Relaxed structures: amorphous Hf53Ba35Al12 oxide

A learned potential made each cell by melting and quenching, and DFT then relaxed it at 0 K.

A cell of the glass, with its volume free (Al4Ba14Hf21O62), relaxed in r2SCAN+rVV10:
101
Lattice="11.831 0 0 0 11.831 0 0 0 11.831" pbc="T T T"
Hf 7.704 0.659 0.148
Hf 7.029 9.393 0.218
O 1.916 9.571 0.348
O 0.398 1.069 0.396
O 8.598 3.726 0.859
O 3.79 3.973 0.888
O 4.942 9.096 0.855
Hf 3.547 10.609 0.917
Ba 10.951 10.738 0.998
O 8.193 10.768 1.117
O 5.365 11.761 1.117
O 5.235 6.151 1.476
Ba 8.569 6.274 1.495
O 7.374 1.521 2.04
O 7.14 8.376 1.988
Ba 2.148 2.013 2.237
Ba 1.264 7.102 2.219
Al 5.684 1.059 2.418
Al 8.044 3.124 2.388
Hf 5.258 7.869 2.533
O 10.652 6.772 2.749
O 2.939 11.365 2.65
O 4.774 2.516 2.771
Hf 4.649 4.637 2.794
O 6.836 4.249 3.132
O 0.52 9.596 3.144
O 2.605 4.738 3.191
O 3.367 8.475 3.179
Ba 7.612 10.476 3.734
O 10.094 11.59 3.697
O 9.131 3.217 3.765
O 5.715 0.471 4.072
O 5.092 6.421 4.083
Hf 2.281 10.193 4.149
Al 9.914 7.202 4.232
O 5.765 8.709 4.348
O 8.318 6.367 4.374
O 9.599 8.918 4.495
Hf 11.162 10.298 4.605
O 2.823 2.131 4.774
Hf 4.901 2.13 4.935
O 4.527 4.119 4.92
Hf 7.989 4.323 5.002
Hf 2.422 4.119 5.146
O 1.014 11.358 5.129
O 1.646 8.286 5.213
O 0.431 4.834 5.305
Hf 3.751 7.912 5.262
Hf 6.635 7.194 5.459
Ba 9.563 1.41 5.601
O 3.623 9.895 5.64
O 6.934 2.701 5.736
O 10.728 7.172 5.815
O 2.825 6.071 5.876
Hf 0.829 6.641 6.108
O 7.613 8.724 6.228
O 9.554 4.155 6.404
O 7.189 5.509 6.617
O 10.633 10.216 6.626
O 5.099 7.484 6.756
Hf 9.483 8.604 6.815
O 4.667 2.11 6.897
Ba 2.085 0.965 7.11
O 1.861 3.554 7.051
Hf 11.636 3.917 7.247
O 11.391 1.968 7.276
O 7.801 0.425 7.36
Ba 4.649 4.915 7.522
Hf 6.534 1.849 7.695
O 0.547 5.896 7.864
Ba 6.054 10.073 7.878
O 9.344 6.939 8.101
Hf 8.658 4.935 8.194
O 7.242 3.475 8.618
O 8.733 9.393 8.579
O 5.266 0.604 8.77
O 10.421 4.261 8.92
Ba 10.232 11.567 8.892
O 2.007 8.454 9.208
O 1.397 0.151 9.575
Hf 8.226 7.789 9.717
Ba 11.742 7.08 9.914
O 4.099 5.084 9.992
O 8.049 5.787 10.008
O 6.417 8.382 10.192
Hf 1.63 10.052 10.213
O 11.529 9.74 10.372
O 1.609 2.92 10.585
Ba 3.969 7.642 10.632
O 3.866 10.423 10.566
Hf 4.973 0.355 10.666
O 6.717 11.061 10.802
Al 1.602 1.208 10.975
O 9.383 0.917 11.095
O 6.25 1.835 11.163
Ba 6.316 4.296 11.241
Hf 2.705 4.449 11.195
Ba 10.655 3.055 11.28
O 8.759 8.334 11.519
O 1.588 5.996 11.61
O 3.152 0.742 11.755

A cell of the glass, with its volume free (Al6Ba13Hf20O62), relaxed in r2SCAN+rVV10:
101
Lattice="11.5606 0 0 0 11.5606 0 0 0 11.5606" pbc="T T T"
O 10.463 4.321 0.014
O 8.695 6.571 0.113
O 1.22 9.081 0.092
O 6.68 2.799 0.248
Ba 7.357 0.121 0.334
O 9.215 1.735 0.263
O 4.072 4.273 0.429
Hf 10.923 0.884 0.454
Ba 1.43 3.625 0.619
Hf 10.735 9.123 0.641
O 1.628 0.671 0.661
Hf 1.78 7.181 0.766
O 4.309 1.205 0.901
O 11.182 7.129 0.956
O 8.601 9.025 1.383
O 5.974 5.832 1.476
Hf 7.344 7.293 1.49
O 10.183 10.905 1.552
Ba 8.561 3.817 1.749
O 1.566 5.616 2.005
O 2.883 8.004 2.164
O 4.096 10.433 2.229
Hf 2.907 0.569 2.298
O 11.222 1.41 2.471
O 0.106 9.011 2.644
O 8.404 6.28 2.949
Al 8.114 9.69 3
O 2.143 2.292 3.077
O 7 11.077 3.06
Ba 3.865 5.063 3.182
O 6.847 8.405 3.219
Ba 10.97 6.26 3.345
Hf 11.099 10.916 3.347
O 1.646 10.917 3.522
Hf 1.976 8.742 3.722
Hf 5.217 10.378 3.837
O 9.392 10.143 4.075
Hf 0.379 2.302 4.225
O 4.507 0.611 4.317
O 10.263 3.48 4.264
O 2.86 7.001 4.617
Hf 7.44 6.752 4.707
O 3.434 9.48 4.945
O 11.075 0.613 4.963
Ba 8.431 1.01 5.004
O 5.51 6.403 4.981
O 1.646 4.508 5.053
O 0.627 7.993 5.18
O 4.213 3.298 5.288
O 8.104 5.073 5.555
O 5.766 9.397 5.555
Al 4.819 1.712 5.654
Al 9.677 4.276 5.813
O 1.459 2.023 5.943
Al 2.599 3.345 5.942
Hf 4.36 7.795 5.865
O 10.896 5.558 5.969
Hf 1.395 6.283 5.991
O 8.07 8.048 5.999
O 6.419 1.846 6.329
Ba 1.959 11.092 6.515
O 7.705 11.11 7.025
O 9.668 3.029 7.081
O 3.185 6.59 7.072
O 4.067 1.135 7.221
Ba 5.556 4.879 7.349
Ba 10.229 7.784 7.313
Hf 6.831 9.216 7.319
O 5.544 7.656 7.562
O 2.841 3.624 7.659
O 11.52 10 7.851
O 0.884 6.144 7.982
Hf 6.294 0.667 8.057
Ba 9.897 0.287 8.347
Ba 0.222 3.695 8.311
Al 3.7 2.35 8.481
O 5.594 10.444 8.57
O 8.096 8.61 8.77
Hf 2.551 6.511 9.087
O 2.343 8.485 9.053
O 5.354 2.421 9.161
O 9.396 5.9 9.206
O 7.654 0.914 9.436
O 4.074 5.271 9.458
O 2.057 11.114 9.515
Hf 0.724 9.545 9.611
Ba 8.343 3.366 9.787
O 6.63 5.426 9.829
Hf 7.807 7.024 9.903
O 2.953 2.158 10.069
O 10.706 8.219 10.212
O 0.192 1.753 10.252
Al 1.758 0.944 10.458
O 1.161 5.897 10.606
Ba 4.072 9.652 10.742
Hf 10.648 6.135 10.821
O 10.882 10.769 10.75
Hf 5.063 5.907 11.142
O 3.465 7.146 11.116
Hf 4.839 2.635 11.241
O 6.309 7.744 11.217

A cell of the glass, with its volume free (Al4Ba14Hf21O62), relaxed in r2SCAN+rVV10:
101
Lattice="11.7475 0 0 0 11.7475 0 0 0 11.7475" pbc="T T T"
Ba 2.725 6.408 0.086
Hf 8.028 3.561 0.217
Ba 10.715 0.88 0.299
O 8.834 5.462 0.379
Ba 2.704 1.845 0.75
O 0.567 10.245 0.712
Ba 7.705 10.66 0.816
O 11.601 5.289 0.899
Ba 10.73 7.803 0.89
O 5.429 0.231 1.43
O 8.169 1.808 1.441
Ba 6.533 6.66 1.588
O 2.307 4.461 1.717
O 6.849 4.12 1.834
Hf 6.069 2.142 1.861
O 0.333 2.359 2.117
O 1.657 7.759 2.153
O 2.721 11.325 2.2
O 6.02 9.151 2.371
O 4.327 2.836 2.523
Hf 0.497 4.244 2.48
Hf 1.355 9.773 2.547
Hf 4.531 10.566 2.549
O 9.583 11.537 2.635
O 4.097 6.337 2.717
O 11.147 9.04 2.958
Hf 3.589 4.471 3.338
Al 2.854 7.412 3.398
O 3.288 9.126 3.572
Hf 8.778 1.325 3.688
O 6.739 1.856 3.757
O 9.399 3.171 3.913
O 11.296 5.258 4.104
O 7.15 7.067 4.09
O 1.852 3.945 4.174
Hf 10.468 10.422 4.161
O 0.792 10.775 4.186
Hf 6.732 8.929 4.318
O 5.355 10.946 4.291
O 8.598 9.475 4.482
Ba 7.095 4.489 4.704
Ba 1.155 1.472 4.83
O 2.299 6.654 4.9
O 10.351 0.687 4.993
Al 10.231 4.162 5.069
O 4.529 4.569 5.151
O 7.912 0.37 5.366
O 3.94 1.558 5.372
Hf 5.919 0.87 5.478
Hf 1.023 5.208 5.699
O 11.566 3.493 6.013
Ba 3.303 10.292 5.961
O 9.121 4.981 6.128
O 5.797 8.736 6.112
Ba 9.483 7.523 6.191
O 10.702 10.013 6.204
O 6.087 2.559 6.624
Hf 4.192 3.165 6.559
Hf 9.426 0.189 6.818
O 2.407 4.44 6.97
O 11.707 6.155 7.136
O 5.532 11.47 7.094
O 1.403 11.624 7.199
Ba 3.726 6.837 7.264
O 9.002 1.828 7.667
O 1.449 8.422 7.783
Hf 6.288 9.721 7.824
Hf 0.205 10.019 7.815
O 8.001 10.918 7.865
O 3.094 2.129 7.986
Ba 10.336 3.728 8.312
O 7.822 8.483 8.281
O 4.576 4.324 8.448
O 4.278 9.252 8.391
O 10.533 11.282 8.532
O 10.654 8.627 8.746
Hf 1.95 0.778 8.907
Hf 2.468 3.874 9.043
Hf 0.333 7.07 8.966
Ba 6.941 1.275 9.106
O 1.896 5.773 9.31
Hf 9.081 9.954 9.418
O 1.067 2.428 9.634
O 1.317 10.667 9.699
Ba 7.988 6.633 9.882
O 3.585 0.388 10.027
O 7.417 4.028 10.022
O 10.667 5.854 9.974
O 6.168 10.324 9.955
Hf 4.221 10.275 10.076
Hf 5.363 4.214 10.324
O 8.799 11.569 10.567
O 0.858 7.994 10.742
O 3.425 3.777 10.791
O 5.451 6.017 10.974
O 8.802 8.795 11.075
Al 1.455 9.591 11.103
O 9.946 3.246 11.248
Al 10.423 4.925 11.45
O 3.208 9.365 11.506
O 6.008 2.64 11.572

A cell of the glass, with its volume free (Al4Ba14Hf21O62), relaxed in r2SCAN+rVV10:
101
Lattice="11.5513 0 0 0 11.5513 0 0 0 11.5513" pbc="T T T"
O 9.701 5.15 0.02
O 7.918 1.43 0.431
Ba 6.423 7.995 0.446
O 0.536 6.398 0.498
O 7.799 10.18 0.472
Hf 8.838 3.203 0.597
Hf 11.337 0.923 0.97
O 3.514 1.04 1.211
O 1.146 10.842 1.316
O 10.293 8.597 1.539
O 3.584 10.044 1.534
Ba 5.893 0.275 1.684
O 3.194 5.615 1.735
O 0.796 4.154 1.76
O 1.766 8.153 1.918
O 7.785 4.068 1.993
Hf 8.779 9.933 2.217
O 10.233 2.457 2.323
Hf 1.415 6.101 2.343
O 1.148 1.5 2.518
Ba 9.378 6.245 2.545
Hf 0.266 9.425 2.516
O 10.501 11.097 2.527
O 5.043 7.682 2.584
Ba 3.391 3.299 2.711
Hf 2.647 0.075 2.813
O 7.866 8.282 2.791
Al 0.269 2.965 2.963
Hf 3.498 8.627 3.159
O 7.7 11.098 3.374
Ba 6.083 5.398 3.525
O 5.641 2.064 3.682
O 11.468 5.899 3.841
O 1.771 10.104 3.92
Ba 8.205 2.09 4.034
O 4.276 10.558 4.044
O 2.187 7.106 4.094
O 10.891 8.736 4.162
O 2.993 1.199 4.508
O 1.036 3.271 4.51
O 3.865 4.959 4.654
Ba 6.648 9.188 4.927
O 8.405 4.951 4.96
Hf 0.295 7.361 5.241
O 4.096 8.217 5.315
Hf 4.985 1.222 5.388
Ba 11.005 10.941 5.562
Hf 3.226 6.35 5.727
Hf 3.065 10.17 5.87
Hf 1.728 2.045 6.043
O 6.878 0.958 6.127
Ba 10.649 4.327 6.122
O 1.485 8.742 6.218
O 11.286 1.816 6.299
O 5.979 5.248 6.316
O 4.086 2.688 6.384
O 1.35 5.85 6.422
O 8.749 10.114 6.426
Al 7.711 5.529 6.452
O 1.754 0.039 6.608
O 10.423 7.165 6.558
O 4.471 11.332 6.745
O 7.768 7.255 6.857
Al 4.906 4.088 7.09
Hf 9.309 8.474 7.618
O 6.333 9.7 7.623
Hf 7.593 11.279 7.616
O 3.659 5.295 7.658
O 1.695 3.124 7.788
O 3.39 9.312 7.791
O 8.336 4.535 7.866
O 11.132 9.474 8.034
Ba 5.635 7.216 8.312
Hf 1.475 8.91 8.298
O 5.85 3.305 8.386
Hf 1.551 5.091 8.41
O 8.453 1.458 8.607
Al 7.562 3.034 8.689
Hf 4.83 10.434 8.821
O 1.594 7.085 8.95
Ba 11.263 1.448 8.974
O 8.744 10.185 9.085
O 11.203 4.781 9.191
O 9.424 7.35 9.281
O 6.457 0.036 9.477
Hf 8.779 5.521 9.766
O 3.71 0.195 9.855
Ba 3.744 2.63 9.869
O 7.05 6.258 10.237
O 4.871 8.97 10.16
O 1.749 9.629 10.215
O 8.065 3.578 10.284
O 2.061 4.598 10.336
Hf 8.244 11.527 10.557
Ba 10.783 8.876 10.704
O 1.296 1.025 11.047
O 10.208 11.509 11.121
Ba 2.939 7.259 11.199
Hf 0.191 4.585 11.258
O 10.815 2.704 11.399
Hf 2.606 11.084 11.373

A cell of the glass, with its volume free (Al6Ba13Hf20O62), relaxed in r2SCAN+rVV10:
101
Lattice="11.6439 0 0 0 11.6439 0 0 0 11.6439" pbc="T T T"
O 2.092 0.899 0.091
O 0.874 6.486 0.051
Ba 5.675 7.539 0.535
O 6.255 1.261 0.611
Ba 10.328 7.996 0.698
Hf 2.082 2.795 1.019
Ba 8.116 10.952 1.038
O 4.164 10.854 1.206
Hf 0.899 11.329 1.281
O 9.842 5.655 1.359
Ba 7.639 3.595 1.516
Hf 2.315 6.165 1.495
O 10.603 11.419 1.695
Hf 4.873 0.998 2.093
O 1.171 4.541 2.112
O 10.295 3.149 2.244
O 0.859 1.584 2.26
O 3.878 5.253 2.312
O 3.564 2.603 2.444
O 2.756 7.881 2.446
O 1.573 10.337 2.782
O 5.388 8.794 2.901
Hf 3.573 9.766 2.871
O 8.545 1.335 2.952
Hf 10.524 1.348 2.983
Hf 10.723 4.993 2.978
O 8.234 9.181 3.023
O 5.904 2.449 3.131
Al 4.727 3.928 3.218
O 6.326 11.418 3.164
O 6.264 4.982 3.265
O 3.725 0.211 3.638
Al 6.706 9.698 3.68
O 11.42 6.725 3.953
O 9.018 5.109 4.151
Hf 7.133 1.375 4.363
Ba 4.4 6.757 4.468
Ba 1.96 2.682 4.553
Al 7.346 4.864 4.62
Ba 1.037 8.902 4.808
O 10.856 1.105 4.948
O 4.153 4.038 4.882
O 11.611 4.23 4.938
O 3.529 9.607 4.864
Ba 9.031 7.864 5.093
O 7.402 3.21 5.348
Al 0.246 5.868 5.472
O 6.711 9.5 5.461
O 8.241 0.185 5.621
Hf 3.905 11.495 5.629
O 5.714 0.75 5.72
O 6.824 6.139 5.781
O 1.853 6.42 5.894
O 10.852 9.753 6.189
Hf 10.055 11.477 6.352
O 2.835 1.232 6.482
Ba 9.779 3.375 6.481
O 10.66 6.219 6.701
Ba 5.186 3.14 6.971
Hf 6.812 10.892 6.983
O 2.315 8.96 7.21
Al 2.505 7.213 7.294
O 4.301 7.388 7.358
O 4.782 10.812 7.352
Hf 6.349 7.095 7.49
O 8.692 10.44 7.77
O 10.441 0.991 7.96
O 8.283 7.41 8.008
O 7.193 0.989 8.222
O 6.32 9.023 8.318
Hf 4.004 9.336 8.376
Hf 9.958 6.251 8.565
O 6.001 5.577 8.66
O 1.763 6.992 8.827
Ba 0.397 9.445 8.987
Ba 2.239 1.773 9.082
O 3.148 4.329 9.095
O 8.721 4.725 9.122
O 2.595 10.723 9.074
O 11.426 5.046 9.235
Hf 8.963 0.402 9.294
Hf 8.287 9.067 9.505
O 6.046 3.142 9.61
Al 7.083 4.622 9.667
O 10.117 7.82 9.727
O 4.434 0.578 10.106
Hf 1.578 5.486 10.08
O 7.262 10.973 10.131
Hf 6.278 1.154 10.233
O 9.776 10.454 10.212
O 4.239 9.093 10.377
O 8.571 1.787 10.644
Hf 4.514 4.404 10.553
O 1.223 3.564 11.019
Hf 3.262 10.746 10.964
Ba 10.365 3.744 11.185
O 6.442 5.087 11.255
O 7.84 8.42 11.271
O 3.385 5.89 11.368
O 1.389 10.003 11.516
O 3.855 2.971 11.602

A cell of the glass, with its volume free (Al4Ba14Hf21O62), relaxed in r2SCAN+rVV10:
101
Lattice="11.837 0 0 0 11.837 0 0 0 11.837" pbc="T T T"
O 7.782 9.044 0.08
Hf 0.746 4.053 0.304
Ba 8.421 4.362 0.359
O 11.025 5.381 0.438
Hf 1.602 9.179 0.424
O 2.054 2.32 0.641
Ba 8.311 0.353 0.864
O 7.424 6.645 0.936
O 4.628 6.326 1.138
Ba 4.573 10.819 1.087
O 0.844 7.46 1.243
Hf 0.667 0.852 1.255
O 4.531 3.447 1.301
O 1.858 10.92 1.334
O 11.423 2.645 1.398
O 10.813 11.437 1.404
Hf 2.652 6.457 1.571
O 5.72 8.705 1.642
O 3.101 8.463 1.86
Hf 7.896 8.421 2.026
O 8.663 2.484 2.167
O 1.283 4.987 2.16
Hf 11.106 6.478 2.229
O 9.86 7.994 2.35
Hf 3.297 2.336 2.439
O 7.922 10.337 2.516
O 4.582 0.94 2.694
O 1.619 1.162 3.049
O 9.875 5.04 2.964
Hf 10.351 3.147 3.088
Hf 4.754 7.883 3.25
O 3.323 6.339 3.542
O 6.855 7.622 3.667
Ba 10.024 10.478 3.835
O 0.283 6.623 4.029
Ba 1.871 10.503 3.969
O 3.118 3.484 4.116
Ba 6.969 1.86 4.206
Hf 1.672 4.95 4.203
O 4.172 9.468 4.194
O 0.189 3.69 4.282
O 9.724 2.344 4.773
O 8.508 0.131 5.278
Al 7.052 7.884 5.404
Ba 5.04 4.946 5.545
O 11.68 0.065 5.617
O 5.29 7.574 5.62
O 11.042 8.871 5.574
Ba 1.503 2.021 5.79
O 7.075 3.73 5.853
Hf 0.527 7.316 5.909
O 7.842 9.402 5.862
O 2.007 8.558 6.013
Ba 9.405 4.706 6.139
O 1.721 5.602 6.129
O 8.341 7.024 6.232
Hf 10.095 1.08 6.311
Hf 4.031 9.051 6.316
O 2.98 11.012 6.301
O 6.042 0.871 6.612
Hf 7.43 11.21 6.808
Hf 9.515 8.558 6.908
O 5.532 10.217 6.945
O 10.975 2.844 7.149
O 9.625 10.7 7.349
Hf 4.325 0.142 7.373
O 3.401 1.855 7.509
O 11.154 7.179 7.51
O 8.515 1.267 7.66
Ba 0.615 10.441 7.668
O 5.451 5.357 7.983
O 3.661 8.515 8.233
Ba 6.547 2.926 8.271
O 11.131 0.741 8.502
Ba 2.901 5.813 8.698
O 9.144 8.562 8.859
O 7.437 10.997 8.93
O 9.456 4.471 9.046
Hf 9.333 0.118 9.145
Hf 10.582 2.894 9.129
O 3.915 11.274 9.221
Al 6.104 5.903 9.469
Al 4.08 9.527 9.607
Ba 2.288 1.589 9.869
O 3.738 3.609 9.991
Ba 10.402 6.723 9.998
O 7.161 7.211 9.972
Hf 7.658 9.259 10.001
O 0.309 3.552 10.22
O 9.255 1.802 10.287
O 4.695 6.46 10.439
O 5.593 9.284 10.502
O 6.373 4.527 10.627
O 9.447 10.751 10.758
O 2.925 9.189 10.881
O 0.359 0.259 11.147
O 11.762 9.286 11.198
Hf 4.474 4.55 11.497
Al 11.024 10.818 11.538
O 2.385 5.288 11.696
Hf 5.916 7.505 11.801
